Relaxed point defects in Mg2P2O7 (C2/m)

Each is one defect in a periodic cell, named by the atoms that it adds and removes. Nearby atoms may have rearranged, and its site needn't be the most stable one. Unless it was free, the lattice is the bulk crystal's, which may come from another functional.

Mg in place of one O atom (Mg17O55P16, charge -2), loosely relaxed in r2SCAN:
88
Lattice="4.3239 0 8.7635 6.4623 8.2882 0.0064 -6.4623 8.2882 -0.0064" pbc="T T T"
Mg 3.132 9.827 0.038
Mg -3.371 9.833 0.084
Mg 0.092 14.011 0.087
Mg 0.133 5.957 0.151
Mg -0.149 10.723 0.176
O 0.971 1.198 0.699
O 1.296 9.432 0.91
O -2.143 11.224 0.913
O 4.515 5.422 0.999
O 4.229 11.273 0.989
O -2.228 5.522 1.071
O 1.863 6.892 1.066
O 1.374 15.344 1.067
O 3.924 8.405 1.231
O 0.332 4.22 1.269
O -0.333 7.568 1.325
O 0.446 12.337 1.285
O -2.838 8.369 1.407
P 1.042 8.072 1.64
P -2.335 12.456 1.763
P 4.079 12.501 1.839
P -5.344 8.481 1.939
O 2.589 4.239 2.1
Mg -3.563 6.659 2.446
O 2.585 12.741 2.366
O 6.013 8.093 2.472
P 1.1 4.191 2.593
P 4.49 8.292 2.629
P 1.044 12.431 2.675
P -2.314 8.753 2.934
O -1.072 9.643 2.856
O -1.616 4.181 3.136
O 1.495 8.268 3.109
O -1.685 12.394 3.127
O 0.867 2.925 3.395
O 0.867 5.423 3.447
O 4.024 7.055 3.411
O -1.878 7.299 3.427
O 4.183 9.56 3.444
O 1.023 11.17 3.477
O 0.583 13.617 3.472
Mg 2.071 1.317 4.19
Mg 2.109 6.769 4.318
Mg 2.143 9.787 4.322
Mg -0.968 10.881 4.341
Mg 5.194 5.687 4.366
Mg -1.058 5.818 4.394
Mg 5.379 10.904 4.381
Mg 1.812 14.846 4.833
O 3.375 2.826 5.317
O 3.302 5.355 5.301
O 6.581 9.508 5.308
O 0.153 7.058 5.444
O 0.245 9.605 5.394
O 3.337 11.19 5.387
O 3.546 13.729 5.433
O 6.339 7.013 5.458
O 5.812 4.152 5.639
O 2.646 8.31 5.598
O 5.842 12.431 5.645
O 8.982 8.248 5.748
P 3.125 4.086 6.134
P 6.277 8.327 6.22
P -0.107 8.361 6.172
P 3.182 12.464 6.201
O 1.614 12.743 6.408
O -1.651 8.512 6.469
O 1.608 4.068 6.57
O 4.809 8.537 6.733
P 6.578 4.215 6.953
P 3.265 8.329 6.981
P 9.795 8.378 7.016
P 6.559 12.394 6.984
O 3.834 4.162 7.482
O 0.558 8.331 7.533
O 7.073 8.28 7.506
O 3.788 12.386 7.59
O 3.049 6.988 7.666
O 2.999 1.35 7.786
O -0.121 5.374 7.802
O 6.319 5.46 7.774
O 2.92 9.532 7.833
O 6.286 11.141 7.784
O -0.001 11.238 7.754
O 3.237 15.397 7.859
Mg 1.153 6.808 8.585
Mg 4.205 2.654 8.76
Mg 7.755 6.774 8.757

Mg in place of one O atom (Mg17O55P16, charge +3, atomic moments summing to 0.6 μB), loosely relaxed in r2SCAN:
88
Lattice="4.3239 0 8.7635 6.4623 8.2882 0.0064 -6.4623 8.2882 -0.0064" pbc="T T T"
Mg -0.242 5.769 0.094
Mg 3.032 6.454 0.609
O 1.069 1.25 0.888
O 1.27 9.53 0.872
O -2.072 11.199 0.945
O 1.248 15.257 0.898
O -2.055 5.483 0.957
O 1.112 7.019 0.956
O 4.221 11.253 0.984
O -1.713 13.723 0.954
O 0.569 12.361 1.141
O 0.442 4.199 1.24
O 3.805 8.235 1.206
O -2.916 8.304 1.31
P -5.533 8.251 1.639
P 0.934 8.333 1.732
P -2.17 12.484 1.722
P -2.307 4.23 1.789
O 2.737 4.622 1.864
O -0.602 8.468 2.077
O 6.017 8.143 2.395
O 2.687 12.818 2.414
P 1.304 4.238 2.492
P 1.107 12.457 2.542
P -2.075 8.338 2.58
P 4.432 8.256 2.595
O -1.502 4.187 3.081
O 1.654 8.298 3.059
O -1.617 12.385 3.125
O 1.333 2.946 3.259
O 0.705 13.731 3.301
O 1.015 5.446 3.377
O -2.201 7.013 3.365
O 4.078 7 3.373
O 4.193 9.537 3.36
O 0.964 11.199 3.353
O -2.385 9.528 3.462
Mg 2.49 14.502 3.741
Mg -0.769 5.731 4.23
Mg 2.168 9.85 4.3
Mg 5.32 5.7 4.362
Mg 2.207 6.781 4.374
Mg -1.074 10.893 4.405
Mg 5.322 10.916 4.359
Mg 2.244 1.708 4.516
O 6.661 9.613 5.221
O 3.478 11.173 5.199
O 3.406 5.443 5.331
O 0.17 7.095 5.315
O 0.271 9.618 5.258
O 3.533 2.923 5.426
O 6.428 7.095 5.362
O 2.722 13.592 5.47
O 2.637 8.34 5.607
O 9.054 8.259 5.594
O 5.848 12.504 5.558
O 5.958 4.197 5.663
P -0.045 8.385 6.081
P 6.284 8.427 6.105
P 3.172 4.203 6.169
P 3.01 12.24 6.152
O 1.632 4.076 6.448
O -1.588 8.598 6.36
Mg 8.057 6.6 6.535
O 4.83 8.646 6.594
O 1.619 11.678 6.629
P 3.431 0.118 6.883
P 6.583 12.427 6.895
P 3.306 8.391 6.964
P 0.202 12.296 6.978
O 7.1 8.267 7.395
O 3.82 12.42 7.41
O 3.827 4.288 7.537
O 0.577 8.346 7.466
O 3.291 15.361 7.621
O 3.068 1.318 7.739
O -0.094 5.384 7.733
O 6.932 5.365 7.668
O 6.305 11.143 7.662
O 3.113 7.109 7.752
O 2.998 9.606 7.816
O 6.138 2.927 7.894
Mg 4.38 13.942 8.647
Mg 4.259 2.679 8.722
Mg 1.067 6.768 8.655
Mg 7.534 9.803 8.713
Mg 1.076 9.896 8.707
Mg 4.384 10.849 8.651

Mg in place of one O atom (Mg17O55P16, charge -1, atomic moments summing to 0.4 μB), loosely relaxed in r2SCAN:
88
Lattice="4.3239 0 8.7635 6.4623 8.2882 0.0064 -6.4623 8.2882 -0.0064" pbc="T T T"
Mg 3.102 9.825 0.045
Mg -3.334 9.829 0.068
Mg 0.065 13.995 0.06
Mg 0.141 5.953 0.169
Mg -0.13 10.742 0.155
O 0.998 1.224 0.791
O 1.243 9.415 0.906
O -2.118 11.217 0.928
O 4.523 5.422 0.987
O 1.836 6.9 1.045
O 4.22 11.265 0.985
O -2.225 5.518 1.056
O 1.318 15.316 1.088
O 3.902 8.404 1.224
O 0.358 4.206 1.261
O 0.465 12.363 1.295
O -0.361 7.515 1.428
O -2.866 8.373 1.428
P 1.016 8.061 1.659
P -2.366 4.207 1.823
P -2.31 12.46 1.765
P -5.392 8.427 1.923
O 2.62 4.24 2.123
Mg -3.579 6.631 2.38
O 2.611 12.766 2.389
O 5.989 8.123 2.461
P 1.121 4.181 2.586
P 4.455 8.297 2.624
P 1.065 12.451 2.682
P -2.364 8.775 2.95
O -1.086 9.598 2.917
O -1.589 4.181 3.12
O 1.511 8.269 3.112
O -1.638 12.409 3.123
O 0.897 2.897 3.372
O 0.873 5.403 3.449
O 4.024 7.052 3.406
O 4.164 9.564 3.44
O -2.066 7.294 3.491
O 1.022 11.189 3.48
O 0.652 13.659 3.492
Mg 2.091 1.455 4.306
Mg 2.111 6.763 4.316
Mg 2.138 9.784 4.325
Mg -0.941 10.889 4.347
Mg 5.196 5.697 4.378
Mg -1.057 5.824 4.371
Mg 5.37 10.903 4.379
Mg 1.826 14.78 4.906
O 3.364 2.839 5.32
O 3.303 5.365 5.307
O 6.605 9.535 5.308
O 6.377 7.036 5.432
O 0.149 7.068 5.418
O 0.261 9.616 5.41
O 3.337 11.172 5.384
O 3.521 13.706 5.389
O 5.808 4.156 5.641
O 2.642 8.302 5.603
O 5.832 12.434 5.64
O 8.985 8.236 5.709
P 3.119 4.101 6.143
P 6.296 8.344 6.208
P -0.103 8.362 6.164
P 3.175 12.449 6.186
O -1.65 8.505 6.444
O 1.609 12.74 6.398
O 1.599 4.073 6.57
O 4.822 8.547 6.695
P 6.571 4.213 6.956
P 3.286 8.334 6.972
P 9.797 8.365 6.989
P 6.547 12.397 6.98
O 3.83 4.164 7.487
O 0.543 8.315 7.539
O 7.083 8.29 7.497
O 3.787 12.394 7.571
O 3.092 6.998 7.675
O 3.02 1.333 7.768
O -0.127 5.382 7.796
O 6.324 5.463 7.768
O 2.933 9.532 7.83
O 6.271 11.148 7.787
O -0.011 11.236 7.762
O 3.225 15.379 7.821
Mg 1.21 6.77 8.511
Mg 4.232 2.649 8.742
Mg 7.741 6.774 8.755

Mg in place of one P atom (Mg17O56P15, charge -3), loosely relaxed in r2SCAN:
88
Lattice="4.3239 0 8.7635 6.4623 8.2882 0.0064 -6.4623 8.2882 -0.0064" pbc="T T T"
Mg 0.013 5.753 0.034
Mg 0.011 10.821 0.035
Mg -0.175 2.599 0.11
Mg 3.165 6.778 0.103
Mg 3.164 9.797 0.103
Mg -0.175 13.975 0.11
O 1.303 1.627 0.664
O 1.301 14.948 0.668
O -2.023 5.408 0.994
O 4.403 5.401 0.986
O 1.324 7.027 0.993
O 1.323 9.547 0.993
O -2.021 11.167 0.996
O 4.402 11.174 0.985
O -2.917 8.287 1.231
O 0.411 4.208 1.283
O 0.411 12.367 1.284
O 3.779 8.288 1.358
Mg -5.394 8.289 1.569
P -2.28 4.156 1.789
P 0.887 8.286 1.803
P -2.28 12.419 1.79
O -0.576 8.285 2.001
O 2.67 4.182 2.201
O 2.67 12.393 2.203
P 1.161 4.148 2.594
O 5.922 8.293 2.645
P 1.16 12.427 2.595
P -2.745 8.287 2.749
P 4.424 8.289 2.754
O -1.558 4.101 3.126
O -1.558 12.474 3.127
O -4.297 8.287 3.218
O 1.636 8.287 3.156
O 0.962 2.873 3.403
O 0.898 5.383 3.443
O -2.316 6.979 3.41
O -2.314 9.595 3.41
O 0.897 11.192 3.444
O 0.96 13.702 3.404
O 4.032 7.006 3.543
O 4.029 9.571 3.543
Mg 5.515 5.794 4.241
Mg 5.517 10.78 4.238
Mg -1.033 5.708 4.33
Mg -1.033 10.866 4.331
Mg 2.098 6.747 4.401
Mg 2.097 9.828 4.401
Mg 2.215 1.583 4.483
Mg 2.214 14.991 4.483
O 3.673 2.814 5.348
O 0.082 7.037 5.342
O 6.682 7.041 5.339
O 0.081 9.537 5.343
O 6.688 9.536 5.338
O 3.675 13.76 5.348
O 3.073 5.277 5.413
O 3.072 11.298 5.414
O 5.891 4.308 5.588
O 5.892 12.266 5.586
O 2.588 8.288 5.662
O 9.101 8.286 5.737
P 3.142 3.981 6.167
P -0.118 8.286 6.18
P 6.395 8.289 6.153
P 3.142 12.594 6.166
O 1.679 3.373 6.384
O 4.856 8.296 6.404
O 1.679 13.205 6.381
O -1.611 8.285 6.696
P 6.718 4.364 6.866
P 6.716 12.211 6.866
P 3.366 8.289 6.965
P 9.795 8.286 7.084
O 3.791 4.108 7.536
O 0.483 5.246 7.479
O 0.687 8.286 7.455
O 7.036 8.288 7.528
O 0.49 11.33 7.479
O 3.789 12.466 7.537
O 6.249 5.46 7.818
O 3.201 7.028 7.773
O 3.194 9.549 7.776
O 6.247 11.115 7.817
O 3.023 1.253 7.865
O 3.022 15.321 7.866
Mg 0.964 6.686 8.759
Mg 0.968 9.887 8.757

Mg in place of one P atom (Mg17O56P15, charge -2, atomic moments summing to 0.8 μB), loosely relaxed in r2SCAN:
88
Lattice="4.3239 0 8.7635 6.4623 8.2882 0.0064 -6.4623 8.2882 -0.0064" pbc="T T T"
Mg 0.006 5.734 0.024
Mg 0.004 10.841 0.024
Mg -0.219 2.608 0.077
Mg 3.132 6.783 0.116
Mg 3.13 9.792 0.116
Mg -0.217 13.967 0.077
O 1.291 1.533 0.586
O 1.289 15.044 0.588
O -1.982 5.41 0.995
O 4.383 5.397 0.983
O 1.262 7.022 0.998
O 1.26 9.551 0.997
O -1.982 11.165 0.997
O 4.381 11.178 0.982
O -2.93 8.288 1.221
O 0.45 4.139 1.26
O 0.45 12.435 1.26
O 3.755 8.288 1.352
Mg -5.346 8.288 1.699
P -2.268 4.161 1.793
P 0.84 8.287 1.804
P -2.267 12.414 1.793
O -0.636 8.285 1.992
O 2.686 4.108 2.212
O 2.686 12.468 2.215
P 1.171 4.107 2.594
O 5.911 8.293 2.62
P 1.171 12.468 2.595
P -2.628 8.287 2.731
P 4.41 8.289 2.742
O -1.535 4.092 3.121
O -1.537 12.483 3.122
O -4.222 8.287 3.25
O 1.574 8.287 3.161
O 0.955 2.818 3.376
O 0.912 5.346 3.431
O -2.268 6.968 3.412
O -2.267 9.605 3.412
O 0.911 11.228 3.431
O 0.953 13.757 3.378
O 4.02 7.009 3.53
O 4.018 9.569 3.531
Mg -1.021 5.689 4.342
Mg 5.473 5.794 4.277
Mg 5.476 10.78 4.275
Mg -1.022 10.886 4.343
Mg 2.096 6.745 4.386
Mg 2.095 9.83 4.386
Mg 2.222 1.577 4.508
Mg 2.221 14.996 4.508
O 0.094 7.03 5.342
O 0.093 9.544 5.342
O 3.669 2.812 5.351
O 3.105 5.288 5.402
O 6.66 7.038 5.357
O 6.665 9.538 5.356
O 3.102 11.287 5.403
O 3.671 13.762 5.351
O 5.888 4.291 5.601
O 5.889 12.283 5.599
O 2.588 8.288 5.651
O 9.096 8.286 5.751
P 3.144 3.99 6.157
P -0.116 8.287 6.165
P 6.384 8.289 6.171
P 3.144 12.585 6.157
O 1.672 3.409 6.38
O 1.671 13.17 6.377
O 4.845 8.295 6.459
O -1.607 8.286 6.687
P 6.707 4.359 6.883
P 6.705 12.216 6.883
P 3.346 8.289 6.964
P 9.798 8.287 7.088
O 3.784 4.117 7.532
O 0.444 5.243 7.532
O 0.678 8.287 7.451
O 7.034 8.287 7.54
O 0.452 11.333 7.531
O 3.782 12.457 7.533
O 6.244 5.469 7.82
O 3.151 7.027 7.779
O 3.146 9.548 7.781
O 6.243 11.104 7.819
O 3.036 1.252 7.872
O 3.035 15.322 7.873
Mg 1.093 6.708 8.704
Mg 1.097 9.867 8.703

P in place of one O atom (Mg16O55P17, charge +1), loosely relaxed in r2SCAN:
88
Lattice="4.3239 0 8.7635 6.4623 8.2882 0.0064 -6.4623 8.2882 -0.0064" pbc="T T T"
Mg -0.563 2.751 0.039
Mg 3.298 6.73 0.013
Mg 3.147 9.792 0.021
Mg 0.063 10.892 0.034
Mg 0.004 13.967 0.002
Mg -3.349 6.724 0.077
O -2.213 5.38 1.031
O 4.641 5.452 0.981
O 1.201 7.074 1.023
O 1.394 9.598 0.983
O -1.883 11.201 1.005
O 4.192 11.186 1.026
O 1.189 15.334 0.981
O 0.363 4.322 1.194
O -2.714 8.231 1.25
P 1.241 1.689 1.273
O 3.794 8.252 1.285
O 0.572 12.437 1.278
P -2.182 12.484 1.74
O 2.698 4.393 1.825
P 0.999 8.371 1.79
P 4.092 12.439 1.897
O -0.508 8.691 2.044
P 0.929 16.346 2.079
P 1.268 4.2 2.387
O 5.912 7.864 2.559
P -1.951 8.304 2.562
O 2.682 12.465 2.592
P 4.354 8.177 2.691
P 1.111 12.423 2.694
O 1.238 2.648 2.817
O -1.46 4.038 3.111
O 4.778 4.151 3.173
O 1.629 8.295 3.17
O -1.892 7.024 3.324
O 1.778 16.264 3.321
O -2.353 9.508 3.423
O 0.79 11.144 3.449
O 1.041 5.137 3.533
O 3.928 6.946 3.469
O 4.184 9.471 3.46
O 0.762 13.669 3.486
Mg 2.29 1.393 4.413
Mg -0.979 5.638 4.371
Mg 5.268 5.695 4.409
Mg 2.106 6.742 4.445
Mg 2.001 9.849 4.443
Mg -1.124 10.863 4.393
Mg 5.168 10.804 4.544
Mg 1.969 14.805 4.695
O 3.309 2.88 5.348
O 6.79 9.588 5.253
O 3.239 11.238 5.344
O 3.657 13.748 5.285
O 3.326 5.405 5.376
O 0.166 6.982 5.427
O 6.483 7.056 5.373
O 0.084 9.5 5.361
O 5.888 12.348 5.632
O 5.832 4.148 5.664
O 9.111 8.173 5.694
O 2.578 8.339 5.669
P 6.379 8.378 6.109
P 3.174 12.558 6.104
P 3.1 4.142 6.168
P -0.097 8.26 6.218
O 1.656 13.052 6.223
O 4.853 8.693 6.326
O 1.618 4.145 6.692
O -1.599 8.313 6.713
P 3.419 8.377 6.931
P 0.267 12.541 6.88
P 9.795 8.267 7.041
P 6.544 12.405 7.003
O 3.873 4.154 7.482
O 0.65 8.278 7.549
O 7.003 8.292 7.49
O 3.75 12.44 7.497
O 0.523 11.255 7.574
O 3.369 7.083 7.696
O 2.968 1.257 7.781
O -0.215 5.385 7.785
O 6.37 5.42 7.809
O 3.175 9.58 7.824
O 6.268 11.143 7.795
O 3.09 15.31 7.859
Mg 4.496 5.778 8.612
Mg 1.378 9.855 8.698

P in place of one O atom (Mg16O55P17, charge +3), loosely relaxed in r2SCAN:
88
Lattice="4.3239 0 8.7635 6.4623 8.2882 0.0064 -6.4623 8.2882 -0.0064" pbc="T T T"
Mg -0.097 5.718 0.048
Mg 3.167 9.796 0.084
O 1.155 15.387 0.784
O 4.728 5.508 0.906
O -1.964 11.272 0.919
O -1.957 5.393 1.044
O 1.237 9.549 1.005
O 4.443 11.148 0.974
O 0.822 7.055 1.138
O -2.679 8.221 1.163
O 0.545 12.428 1.228
O 0.508 3.997 1.332
O 3.668 8.197 1.259
P 6.978 8.332 1.424
P -2.108 12.571 1.695
P -2.222 4.108 1.819
O 2.786 4.6 1.91
P 0.886 8.357 1.87
P 2.396 1.656 2.261
O 2.742 12.438 2.27
O 5.832 7.822 2.41
P 1.406 4.249 2.502
P -2.056 8.26 2.534
O -0.599 8.73 2.454
P 1.212 12.469 2.591
P 4.284 8.141 2.652
O 1.554 0.378 2.751
O -1.561 12.466 3.105
O -1.48 4.046 3.155
O 1.653 8.286 3.166
O -2.736 9.588 3.192
O 1.687 2.811 3.275
O 0.941 13.76 3.348
O -2.289 7.087 3.438
O 4.135 9.45 3.407
O 0.922 11.239 3.442
O 0.996 5.253 3.522
O 3.932 6.921 3.48
Mg 5.398 5.767 4.347
Mg -1.065 5.636 4.401
Mg 2.105 6.741 4.45
Mg 2.077 9.84 4.386
Mg -0.94 11.031 4.428
Mg 2.088 15.008 4.421
Mg 5.073 10.811 4.516
Mg 1.935 1.909 5.252
O 0.118 7.039 5.339
O 6.668 7.062 5.287
O 0.127 9.576 5.311
O 3.673 2.892 5.405
O 3.312 5.407 5.412
O 6.491 9.574 5.383
O 3.282 11.149 5.371
O 3.245 13.661 5.366
O 9.052 8.341 5.566
O 5.867 12.355 5.614
O 5.918 4.279 5.704
O 2.568 8.318 5.66
P -0.111 8.319 6.135
P 3.221 4.13 6.183
P 6.323 8.252 6.163
P 3.083 12.408 6.206
O 1.66 3.694 6.358
O 4.817 8.081 6.504
O -1.636 8.342 6.516
O 1.631 12.271 6.827
P 9.786 8.304 6.913
P 6.626 12.313 6.932
P 3.327 8.247 6.966
P 6.536 4.167 7.085
O 7.045 8.275 7.495
O 0.59 8.358 7.489
O 3.935 12.429 7.462
O 3.776 4.196 7.585
O 2.998 1.287 7.688
O 0.109 5.319 7.695
O 3.102 15.325 7.703
O 3.016 7.01 7.785
O 3.207 9.535 7.781
O 6.324 11.099 7.788
O -0.278 11.163 7.836
O 6.338 5.42 7.924
Mg 1.326 9.992 8.463
Mg 4.183 2.584 8.723
Mg 1.136 6.713 8.676
Mg 7.723 6.713 8.666
Mg 4.426 10.884 8.741
Mg 4.389 13.955 8.676

P in place of one O atom (Mg16O55P17, charge +5), loosely relaxed in r2SCAN:
88
Lattice="4.3239 0 8.7635 6.4623 8.2882 0.0064 -6.4623 8.2882 -0.0064" pbc="T T T"
Mg 0.018 5.753 0.043
Mg 3.151 9.828 0.05
O 1.168 15.214 0.828
O -1.877 11.245 0.876
O -1.709 13.794 0.86
O -1.861 5.502 1.015
O 1.227 6.978 1.012
O 1.167 9.531 0.996
O 4.305 11.269 0.989
O 0.582 12.446 1.128
O 3.636 8.244 1.242
O 0.504 3.898 1.347
O -3.078 8.885 1.636
P 0.864 8.249 1.742
P -2.052 12.544 1.655
P -2.208 4.248 1.804
O 2.825 4.451 1.776
O -0.763 8.139 1.825
P -4.562 9.469 1.871
P 0.652 15.421 2.196
O 5.772 7.791 2.322
O 2.74 12.847 2.257
P 1.511 4.031 2.442
P 1.256 12.546 2.446
P 4.193 8.125 2.631
P -1.955 8.393 2.777
O 1.87 2.435 2.987
O -4.928 8.226 2.963
O -1.515 12.536 3.077
O 0.821 14.102 3.059
O -1.518 4.132 3.154
O 1.382 8.28 3.168
O 3.807 6.902 3.42
O -2.431 7.106 3.421
O 4.127 9.414 3.405
O 1.008 11.52 3.495
O 1.192 4.885 3.61
O -1.838 9.559 3.652
Mg 1.969 6.687 4.405
Mg 2.038 9.801 4.366
Mg -1.24 5.664 4.48
Mg 5.071 10.824 4.464
Mg -0.944 11.052 4.456
Mg 5.068 5.785 4.566
Mg 2.229 15.147 4.657
Mg 1.995 1.953 5.077
O 6.708 7.07 5.22
O 6.545 9.596 5.286
O 3.271 11.102 5.303
O 3.152 13.599 5.347
O 3.646 2.981 5.416
O -0.005 7.101 5.365
O 3.241 5.477 5.472
O 0.269 9.664 5.453
O 2.673 0.2 5.645
O 2.533 8.242 5.611
O 5.811 12.364 5.594
O 5.92 4.317 5.665
P 6.359 8.288 6.087
P 3.149 4.173 6.215
P -0.082 8.384 6.205
P 3.038 12.324 6.167
O 4.822 8.085 6.3
O 1.616 3.695 6.354
O -1.571 8.556 6.692
O 1.595 12.091 6.813
P 3.364 8.245 6.873
P 6.581 12.296 6.901
P 3.374 0.112 7.007
P 6.507 4.156 7.051
O 7.019 8.303 7.445
O 3.894 12.372 7.41
O 3.721 4.264 7.606
O 0.669 8.329 7.552
O 0.07 5.312 7.663
O 3.256 9.553 7.651
O 3.129 15.349 7.66
O 6.108 2.894 7.828
O 3.132 7.061 7.795
O 6.275 11.087 7.756
O 3.001 1.299 7.882
O 6.366 5.418 7.861
Mg 1.423 10.187 8.159
Mg 1.278 6.626 8.503
Mg 4.343 13.952 8.472
Mg 4.144 2.677 8.69
Mg 7.608 6.736 8.716
Mg 4.408 10.844 8.7

P in place of one O atom (Mg16O55P17, charge +7), loosely relaxed in r2SCAN:
88
Lattice="4.3239 0 8.7635 6.4623 8.2882 0.0064 -6.4623 8.2882 -0.0064" pbc="T T T"
Mg -0.093 5.805 0.014
Mg 3.251 9.826 0.076
O -1.698 13.774 0.848
O 4.341 11.302 0.938
O 1.296 15.129 0.886
O 1.176 6.978 0.999
O 1.32 9.543 0.975
O -1.965 5.544 1.077
O 3.718 8.202 1.244
O 0.386 12.278 1.167
O 0.507 3.996 1.309
O -2.428 11.279 1.257
O -3.051 8.875 1.552
P 1.014 8.275 1.721
P -2.303 4.24 1.803
O -0.666 8.387 1.816
P 4.25 4.566 1.873
O 2.726 4.938 1.95
P -3.095 10.293 2.232
O 2.612 12.706 2.171
O 5.942 7.902 2.261
P 0.84 15.447 2.277
P 1.41 4.285 2.431
P 1.119 12.486 2.458
P 4.379 8.141 2.602
P -1.905 8.27 2.636
O 2.1 2.636 2.841
O 0.66 13.967 3.039
O -1.62 4.104 3.151
O 4.808 4.266 3.215
O 1.473 8.268 3.155
O 1.743 16.197 3.184
O 3.99 6.924 3.423
O 4.173 9.429 3.363
O -2.114 9.761 3.369
O -2.162 7.134 3.502
O 0.904 11.45 3.529
O 0.989 4.969 3.662
Mg 2.117 9.811 4.285
Mg -1.09 5.571 4.429
Mg 2.072 6.753 4.435
Mg 5.032 10.799 4.464
Mg 5.137 5.849 4.646
Mg -0.899 11.064 4.602
Mg 2.041 15.084 4.778
Mg 1.895 1.891 5.176
O 0.117 7.01 5.259
O 6.465 9.575 5.332
O 3.622 2.939 5.399
O 3.261 5.462 5.413
O 6.582 7.048 5.38
O 3.239 11.07 5.353
O 3.087 13.578 5.373
O 0.238 9.586 5.453
O 5.765 12.299 5.598
O 5.892 4.347 5.727
O 2.583 8.311 5.655
O 9.053 8.448 5.687
P -0.122 8.23 6.124
P 3.14 4.17 6.175
P 6.313 8.31 6.194
P 3.018 12.314 6.192
O 1.599 3.723 6.28
O -1.635 8.322 6.429
O 4.82 8.175 6.625
O 1.548 12.043 6.842
P 6.577 12.283 6.876
P 3.309 8.276 6.983
P 9.83 8.327 6.998
P 6.474 4.188 7.112
O 0.55 8.224 7.495
O 7.086 8.352 7.491
Mg 1.209 10.089 7.497
O 3.85 12.34 7.456
O 3.686 4.29 7.574
O 0.005 5.293 7.633
O 6.354 11.067 7.744
O 3.128 15.294 7.685
O 6.036 2.902 7.842
O 3.109 9.582 7.78
O 3.135 1.248 7.876
O 6.382 5.431 7.938
O 2.991 7.076 7.851
Mg 4.423 13.926 8.501
Mg 1.1 6.612 8.583
Mg 7.668 6.791 8.65
Mg 4.565 10.778 8.568
Mg 4.078 2.724 8.697

P in place of one O atom (Mg16O55P17, charge -1), loosely relaxed in r2SCAN:
88
Lattice="4.3239 0 8.7635 6.4623 8.2882 0.0064 -6.4623 8.2882 -0.0064" pbc="T T T"
Mg 3.106 6.744 0.015
Mg 3.102 9.826 0.018
Mg -0.157 2.382 0.164
Mg -0.151 14.186 0.159
O -4.823 6.98 0.896
O -4.826 9.596 0.895
O -1.919 5.392 0.964
O 4.297 5.39 0.953
O 1.16 7.008 0.999
O 1.158 9.561 0.998
O -1.916 11.177 0.966
O 4.295 11.18 0.956
O 0.461 4.036 1.247
O -2.603 8.288 1.187
O 0.464 12.535 1.246
O 3.323 8.286 1.411
P 5.771 8.279 1.393
P -5.156 8.287 1.67
P -2.278 4.161 1.774
P 1 8.285 1.822
P -2.277 12.41 1.772
O 2.69 3.969 2.221
O 2.691 12.602 2.228
O -0.488 8.281 2.293
P 1.168 4.067 2.592
P -2.004 8.286 2.576
P 1.167 12.505 2.593
P 4.218 8.286 2.707
O -1.54 4.089 3.101
O -4.624 8.287 3.1
O -1.542 12.484 3.101
O 1.644 8.286 3.208
O 0.901 2.826 3.426
O 0.943 5.347 3.382
O -2.276 7.016 3.37
O -2.273 9.557 3.37
O 0.94 11.225 3.382
O 0.898 13.747 3.426
O 4.015 7.016 3.558
O 4.017 9.557 3.557
Mg 2.223 1.555 4.332
Mg 5.412 5.739 4.346
Mg 5.413 10.835 4.346
Mg 2.222 15.017 4.332
Mg -1.075 5.671 4.358
Mg 2.089 6.705 4.444
Mg 2.087 9.868 4.444
Mg -1.075 10.902 4.358
O 3.526 2.826 5.282
O 0.081 7.027 5.331
O 6.633 7.032 5.326
O 0.079 9.544 5.33
O 6.631 9.542 5.327
O 3.53 13.746 5.281
O 3.202 5.317 5.456
O 9.12 8.287 5.538
O 3.198 11.256 5.455
O 5.865 4.198 5.617
O 5.865 12.374 5.618
O 2.564 8.286 5.668
P 6.363 8.286 6.13
P 3.132 3.989 6.184
P -0.127 8.286 6.163
P 3.131 12.584 6.182
O 4.829 8.283 6.44
O 1.625 3.627 6.497
O 1.625 12.954 6.491
O -1.62 8.284 6.69
P 6.624 4.257 6.937
P 9.735 8.286 6.919
P 6.621 12.316 6.939
P 3.354 8.286 6.961
O 0.669 8.286 7.45
O 3.832 3.997 7.535
O 7.013 8.286 7.503
O 3.83 12.573 7.534
O 2.955 1.285 7.65
O 2.954 15.285 7.648
O 0.188 5.328 7.675
O 0.2 11.245 7.671
O 6.192 5.44 7.802
O 3.16 7.022 7.784
O 3.162 9.549 7.783
O 6.192 11.131 7.802
Mg 1.237 6.719 8.686
Mg 1.237 9.854 8.686
Mg 4.321 5.62 8.756
Mg 4.32 10.951 8.757
